Relaxed crystal structures

Sr2GeSe2S2 (Ama2), relaxed in r2SCAN+rVV10:
{"group": "Ama2", "cell": {"a": 10.038, "b": 10.284, "c": 7.247}, "sites": [["Sr", "4a", 0, 0, 0], ["Sr", "4b", 0.25, 0.1813, 0.4554], ["Ge", "4b", 0.25, 0.2816, 0.9604], ["Se", "8c", 0.0582, 0.2915, 0.1479], ["S", "4b", 0.25, 0.0864, 0.8275], ["S", "4b", 0.25, 0.4293, 0.7338]]}

LiGe4Se (P-3m1), relaxed in r2SCAN+rVV10:
{"group": "P-3m1", "cell": {"a": 4.07, "c": 18.522}, "sites": [["Ge", "2c", 0, 0, 0.0662], ["Ge", "2d", "1/3", "2/3", 0.1091], ["Ge", "2d", "1/3", "2/3", 0.2417], ["Ge", "2d", "2/3", "1/3", 0.2841], ["Se", "2d", "2/3", "1/3", 0.4117], ["Li", "2d", "1/3", "2/3", 0.442]]}

GaGeSi4Se (P-3m1), relaxed in r2SCAN+rVV10:
{"group": "P-3m1", "cell": {"a": 3.848, "c": 23.728}, "sites": [["Si", "2d", "2/3", "1/3", 0.0165], ["Si", "2d", "2/3", "1/3", 0.1156], ["Si", "2c", 0, 0, 0.1485], ["Si", "2c", 0, 0, 0.2474], ["Ge", "2d", "1/3", "2/3", 0.282], ["Ga", "2d", "1/3", "2/3", 0.3841], ["Se", "2d", "2/3", "1/3", 0.431]]}

KGa5Ge3Si12Se4 (P-3m1), relaxed in r2SCAN+rVV10:
{"group": "P-3m1", "cell": {"a": 7.769, "c": 22.202}, "sites": [["Si", "2c", 0, 0, 0.0525], ["Si", "6i", 0.4996, 0.5004, 0.0532], ["Si", "2d", "2/3", "1/3", 0.0873], ["Si", "6i", 0.1656, 0.8344, 0.0874], ["Si", "2d", "2/3", "1/3", 0.1936], ["Si", "6i", 0.1678, 0.8322, 0.1932], ["Ga", "2d", "1/3", "2/3", 0.225], ["Ge", "6i", 0.8349, 0.1651, 0.2273], ["Ga", "2d", "1/3", "2/3", 0.3328], ["Ga", "6i", 0.8352, 0.1648, 0.3368], ["Se", "2c", 0, 0, 0.39], ["Se", "6i", 0.5012, 0.4988, 0.3887], ["K", "2d", "1/3", "2/3", 0.5005]]}

Li2Ga2Ge2Si8Se3 (P-3m1), relaxed in r2SCAN+rVV10:
{"group": "P-3m1", "cell": {"a": 3.878, "c": 27.596}, "sites": [["Si", "2d", "2/3", "1/3", 0.0138], ["Si", "2d", "2/3", "1/3", 0.0991], ["Si", "2c", 0, 0, 0.1268], ["Si", "2c", 0, 0, 0.2118], ["Ge", "2d", "1/3", "2/3", 0.2411], ["Ga", "2d", "1/3", "2/3", 0.329], ["Se", "2d", "2/3", "1/3", 0.3685], ["Li", "2d", "2/3", "1/3", 0.4667], ["Se", "1b", 0, 0, 0.5]]}

Li2Ga2Ge2Si8Se2S (P-3m1), relaxed in r2SCAN+rVV10:
{"group": "P-3m1", "cell": {"a": 3.86, "c": 27.435}, "sites": [["Si", "2d", "2/3", "1/3", 0.0141], ["Si", "2d", "2/3", "1/3", 0.0999], ["Si", "2c", 0, 0, 0.1282], ["Si", "2c", 0, 0, 0.2138], ["Ge", "2d", "1/3", "2/3", 0.2436], ["Ga", "2d", "1/3", "2/3", 0.332], ["Se", "2d", "2/3", "1/3", 0.372], ["Li", "2d", "2/3", "1/3", 0.4718], ["S", "1b", 0, 0, 0.5]]}

Li2Ga2Ge2Si10Se2S (P-3m1), relaxed in r2SCAN+rVV10:
{"group": "P-3m1", "cell": {"a": 3.859, "c": 30.503}, "sites": [["Si", "2c", 0, 0, 0.0386], ["Si", "2d", "1/3", "2/3", 0.064], ["Si", "2d", "1/3", "2/3", 0.1411], ["Si", "2d", "2/3", "1/3", 0.1665], ["Si", "2d", "2/3", "1/3", 0.2434], ["Ge", "2c", 0, 0, 0.2701], ["Ga", "2c", 0, 0, 0.3496], ["Se", "2d", "1/3", "2/3", 0.3854], ["Li", "2d", "1/3", "2/3", 0.4749], ["S", "1b", 0, 0, 0.5]]}

RbLaGeSeS3 (P21), relaxed in r2SCAN+rVV10:
{"group": "P2_1", "cell": {"a": 6.723, "b": 6.807, "c": 9.081, "beta": 109.02}, "sites": [["Rb", "2a", 0.2436, 0.24, 0.063], ["La", "2a", 0.2336, 0.2624, 0.5525], ["Ge", "2a", 0.2093, 0.731, 0.3233], ["S", "2a", 0.0113, 0.9986, 0.2948], ["S", "2a", -0.0277, 0.4917, 0.2806], ["S", "2a", 0.4176, 0.6842, 0.567], ["Se", "2a", 0.3936, 0.7333, 0.1469]]}

MgGe2Si6Se2 (P-3m1), relaxed in r2SCAN+rVV10:
{"group": "P-3m1", "cell": {"a": 3.924, "c": 17.63}, "sites": [["Ge", "2c", 0, 0, 0.0696], ["Si", "2d", "1/3", "2/3", 0.1149], ["Si", "2d", "1/3", "2/3", 0.2485], ["Si", "2d", "2/3", "1/3", 0.2907], ["Se", "2d", "2/3", "1/3", 0.4205], ["Mg", "1b", 0, 0, 0.5]]}

KTbGeSeS3 (P212121), relaxed in PBEsol:
{"group": "P2_12_12_1", "cell": {"a": 6.475, "b": 6.634, "c": 16.735}, "sites": [["K", "4a", 0.007, -0.0027, 0.0311], ["Tb", "4a", -0.2951, 0.0315, 0.2736], ["Ge", "4a", -0.2104, 0.4958, 0.1645], ["S", "4a", -0.4035, 0.7703, 0.1508], ["S", "4a", -0.4461, 0.2573, 0.1434], ["S", "4a", -0.0912, 0.42, 0.2852], ["Se", "4a", 0.0641, 0.4948, 0.0755]]}

KSr2LaGe2Se2S6 (P21/m), relaxed in PBEsol:
{"group": "P2_1/m", "cell": {"a": 6.77, "b": 6.616, "c": 16.95, "beta": 108.06}, "sites": [["K", "2e", 0.7326, 0.25, 0.0326], ["La", "2e", 0.2662, 0.75, 0.2261], ["Sr", "2e", 0.7383, 0.25, 0.2853], ["Sr", "2e", 0.2554, 0.75, 0.4698], ["Ge", "2e", 0.7152, 0.75, 0.166], ["Ge", "2e", 0.2761, 0.25, 0.3485], ["S", "4f", 0.4951, 0.0055, 0.146], ["S", "2e", 0.9268, 0.75, 0.2984], ["Se", "2e", 0.9037, 0.75, 0.072], ["S", "4f", 0.495, 0.5097, 0.378], ["S", "2e", 0.0961, 0.25, 0.2174], ["Se", "2e", 0.1031, 0.25, 0.4498]]}

KSr2LaGe2Se2S6 (P-1), no spin, relaxed in r2SCAN+rVV10:
{"group": "P-1", "cell": {"a": 6.813, "b": 6.743, "c": 16.901, "alpha": 90.37, "beta": 108.2, "gamma": 90.03}, "sites": [["K", "2i", 0.7393, 0.2471, 0.0332], ["La", "2i", 0.2677, 0.7684, 0.2243], ["Sr", "2i", 0.7341, 0.2694, 0.2824], ["Sr", "2i", 0.2507, 0.7479, 0.4687], ["Ge", "2i", 0.7152, 0.7454, 0.163], ["Ge", "2i", 0.2756, 0.242, 0.348], ["S", "2i", 0.5114, 0.006, 0.1454], ["S", "2i", 0.4843, 0.5041, 0.14], ["S", "2i", 0.9256, 0.7134, 0.2951], ["Se", "2i", 0.9033, 0.741, 0.0695], ["S", "2i", 0.4809, 0.5062, 0.3738], ["S", "2i", 0.5021, 0.9957, 0.3807], ["S", "2i", 0.0942, 0.2034, 0.2175], ["Se", "2i", 0.1003, 0.2461, 0.4479]]}

Ca4GeSeS4 (P21/m), relaxed in r2SCAN+rVV10:
{"group": "P2_1/m", "cell": {"a": 4.021, "b": 3.994, "c": 28.416, "beta": 89.42}, "sites": [["Ge", "2e", 0.2959, 0.25, 0.0517], ["Se", "2e", 0.7253, 0.75, 0.0486], ["S", "2e", 0.2743, 0.25, 0.1502], ["Ca", "2e", 0.7728, 0.75, 0.151], ["Ca", "2e", 0.2684, 0.25, 0.2505], ["S", "2e", 0.7683, 0.75, 0.2506], ["S", "2e", 0.2608, 0.25, 0.3503], ["Ca", "2e", 0.7607, 0.75, 0.3503], ["Ca", "2e", 0.2539, 0.25, 0.4501], ["S", "2e", 0.7538, 0.75, 0.4501]]}

Ca4GeTeSeS3 (P4/nmm), relaxed in r2SCAN+rVV10:
{"group": "P4/nmm", "origin": 2, "cell": {"a": 4.092, "c": 29.018}, "sites": [["Ge", "2c", 0.25, 0.25, 0.0494], ["Te", "2c", 0.25, 0.25, 0.9499], ["Se", "2c", 0.25, 0.25, 0.1553], ["Ca", "2c", 0.25, 0.25, 0.8398], ["Ca", "2c", 0.25, 0.25, 0.2575], ["S", "2c", 0.25, 0.25, 0.7427], ["S", "2c", 0.25, 0.25, 0.3544], ["Ca", "2c", 0.25, 0.25, 0.6456], ["Ca", "2c", 0.25, 0.25, 0.4515], ["S", "2c", 0.25, 0.25, 0.5485]]}

Ca4GeSe5 (P21/m), relaxed in r2SCAN:
{"group": "P2_1/m", "cell": {"a": 4.202, "b": 4.14, "c": 29.517, "beta": 89.73}, "sites": [["Ge", "2e", 0.3014, 0.25, 0.0494], ["Se", "2e", 0.695, 0.75, 0.0483], ["Se", "2e", 0.256, 0.25, 0.1471], ["Ca", "2e", 0.7539, 0.75, 0.1476], ["Ca", "2e", 0.2562, 0.25, 0.2484], ["Se", "2e", 0.7561, 0.75, 0.2484], ["Se", "2e", 0.2531, 0.25, 0.349], ["Ca", "2e", 0.7531, 0.75, 0.3491], ["Ca", "2e", 0.2509, 0.25, 0.4496], ["Se", "2e", 0.751, 0.75, 0.4497]]}

Ca4GeSe5 (P21/m), relaxed in r2SCAN+rVV10:
{"group": "P2_1/m", "cell": {"a": 4.179, "b": 4.124, "c": 29.392, "beta": 89.72}, "sites": [["Ge", "2e", 0.2992, 0.25, 0.0491], ["Se", "2e", 0.6999, 0.75, 0.0481], ["Se", "2e", 0.2561, 0.25, 0.147], ["Ca", "2e", 0.7543, 0.75, 0.1476], ["Ca", "2e", 0.2561, 0.25, 0.2483], ["Se", "2e", 0.756, 0.75, 0.2484], ["Se", "2e", 0.2531, 0.25, 0.349], ["Ca", "2e", 0.7531, 0.75, 0.349], ["Ca", "2e", 0.251, 0.25, 0.4496], ["Se", "2e", 0.751, 0.75, 0.4497]]}

Ca5Ge2Se2S5 (P21/m), relaxed in r2SCAN:
{"group": "P2_1/m", "cell": {"a": 4.044, "b": 4.001, "c": 39.985, "beta": 89.79}, "sites": [["Ge", "2e", 0.2755, 0.25, 0.0381], ["Se", "2e", 0.6996, 0.75, 0.0382], ["Se", "2e", 0.1949, 0.25, 0.1055], ["Ge", "2e", 0.7635, 0.75, 0.106], ["Ca", "2e", 0.2594, 0.25, 0.1803], ["S", "2e", 0.7606, 0.75, 0.1795], ["S", "2e", 0.2593, 0.25, 0.2511], ["Ca", "2e", 0.7593, 0.75, 0.251], ["Ca", "2e", 0.2572, 0.25, 0.3222], ["S", "2e", 0.7572, 0.75, 0.3221], ["S", "2e", 0.2548, 0.25, 0.3933], ["Ca", "2e", 0.7549, 0.75, 0.3933], ["Ca", "2e", 0.2518, 0.25, 0.4644], ["S", "2e", 0.7518, 0.75, 0.4644]]}

Ca4GeSeS4 (C2/m), relaxed in r2SCAN+rVV10:
{"group": "I2/m", "cell": {"a": 4.01, "b": 3.995, "c": 85.185, "beta": 89.67}, "sites": [["Ge", "2a", 0, 0, 0], ["Se", "2c", 0.5, 0.5, 0], ["Se", "4i", -0.0271, 0, 0.0327], ["Ca", "4i", 0.0192, 0, 0.067], ["S", "4i", 0.0169, 0, 0.1001], ["Ca", "4i", 0.0127, 0, 0.1334], ["S", "4i", 0.0091, 0, 0.1667], ["Ca", "4i", 0.0057, 0, 0.2], ["S", "4i", 0.002, 0, 0.2333], ["Ca", "4i", -0.002, 0, 0.2667], ["S", "4i", -0.0057, 0, 0.3], ["Ca", "4i", -0.0091, 0, 0.3333], ["S", "4i", -0.0127, 0, 0.3666], ["Ca", "4i", -0.017, 0, 0.3999], ["S", "4i", -0.0202, 0, 0.4334], ["Ge", "4i", -0.0359, 0, 0.4669]]}
